Relaxed crystal structures

LuHfH4 (P4/mmm), relaxed in r2SCAN+rVV10:
{"group": "P4/mmm", "cell": {"a": 3.376, "c": 4.9}, "sites": [["Lu", "1a", 0, 0, 0], ["Hf", "1d", 0.5, 0.5, 0.5], ["H", "4i", 0, 0.5, 0.2663]]}

HfHg (P4/mmm), relaxed in r2SCAN+rVV10:
{"group": "P4/mmm", "cell": {"a": 3.119, "c": 4.188}, "sites": [["Hg", "1a", 0, 0, 0], ["Hf", "1d", 0.5, 0.5, 0.5]]}

KHf3Sb2 (P4/mmm), relaxed in r2SCAN+rVV10:
{"group": "P4/mmm", "cell": {"a": 3.769, "c": 10.917}, "sites": [["Hf", "1a", 0, 0, 0], ["Hf", "2h", 0.5, 0.5, 0.1494], ["Sb", "2g", 0, 0, 0.2707], ["K", "1d", 0.5, 0.5, 0.5]]}

CsHf3Sb2 (P4/mmm), relaxed in r2SCAN+rVV10:
{"group": "P4/mmm", "cell": {"a": 3.784, "c": 11.551}, "sites": [["Hf", "1a", 0, 0, 0], ["Hf", "2h", 0.5, 0.5, 0.1412], ["Sb", "2g", 0, 0, 0.2549], ["Cs", "1d", 0.5, 0.5, 0.5]]}

CsHf3Te2 (P4/mmm), relaxed in r2SCAN+rVV10:
{"group": "P4/mmm", "cell": {"a": 3.738, "c": 11.559}, "sites": [["Hf", "1a", 0, 0, 0], ["Hf", "2h", 0.5, 0.5, 0.1396], ["Te", "2g", 0, 0, 0.2618], ["Cs", "1d", 0.5, 0.5, 0.5]]}

CsHf3H4Te2 (P4/mmm), relaxed in r2SCAN+rVV10:
{"group": "P4/mmm", "cell": {"a": 3.69, "c": 12.574}, "sites": [["Hf", "1a", 0, 0, 0], ["Hf", "2h", 0.5, 0.5, 0.15], ["H", "4i", 0, 0.5, 0.0824], ["Te", "2g", 0, 0, 0.2764], ["Cs", "1d", 0.5, 0.5, 0.5]]}

HgHf3Te2 (P4/mmm), relaxed in r2SCAN+rVV10:
{"group": "P4/mmm", "cell": {"a": 3.678, "c": 11.456}, "sites": [["Hf", "1a", 0, 0, 0], ["Hf", "2h", 0.5, 0.5, 0.1493], ["Te", "2g", 0, 0, 0.2643], ["Hg", "1d", 0.5, 0.5, 0.5]]}

CsHf2TiTe2 (P4/mmm), relaxed in r2SCAN+rVV10:
{"group": "P4/mmm", "cell": {"a": 3.711, "c": 11.393}, "sites": [["Ti", "1a", 0, 0, 0], ["Hf", "2h", 0.5, 0.5, 0.1339], ["Te", "2g", 0, 0, 0.2573], ["Cs", "1d", 0.5, 0.5, 0.5]]}
